Relaxed structures: Fm-3m Pt(100) on Fm-3m LiH(100)

1 cell of Pt(100) on 1 of LiH(100), with [01-1] along [011]; the film is strained by +1.4% and +1.4% in the plane and −2.3% along its normal. The learned potential PET-MAD placed the film on the substrate, for up to three pairs of terminations. DFT then relaxed up to 6 Å on each side of the interface, with the rest of the substrate held and the rest of the film rigid, and the same atoms of each slab alone.

The interface (H9Li9Pt6), relaxed in r2SCAN+rVV10:
24
Lattice="2.822 0 0 0 2.822 0 0 0 40.32" pbc="T T F"
H 1.411 1.412 6.565
Li 2.821 2.821 6.628
Li 1.409 1.412 8.548
H 0.001 0.001 8.552
Li 0 0 10.53
H 1.411 1.411 10.53
H 0 0 12.525
Li 1.411 1.411 12.525
Li 0 0 14.521
H 1.411 1.411 14.521
H 0 0 16.517
Li 1.411 1.411 16.517
Li 2.821 0 18.497
H 1.41 1.411 18.505
H 2.82 0 20.51
Li 1.409 1.411 20.461
H 1.407 1.411 22.51
Li 2.819 0.001 22.564
Pt 1.408 1.413 24.174
Pt 2.817 0 26.175
Pt 1.405 1.411 28.082
Pt 2.816 0 29.969
Pt 1.407 1.41 31.885
Pt 2.819 0.002 33.753

The strained slab of Fm-3m Pt(100) alone (Pt6), relaxed in r2SCAN+rVV10:
6
Lattice="2.822 0 0 0 2.822 0 0 0 23.04" pbc="T T F"
Pt 1.405 1.409 6.795
Pt 2.816 2.82 8.675
Pt 1.405 1.408 10.578
Pt 2.817 2.818 12.474
Pt 1.407 1.407 14.389
Pt 2.82 2.82 16.258
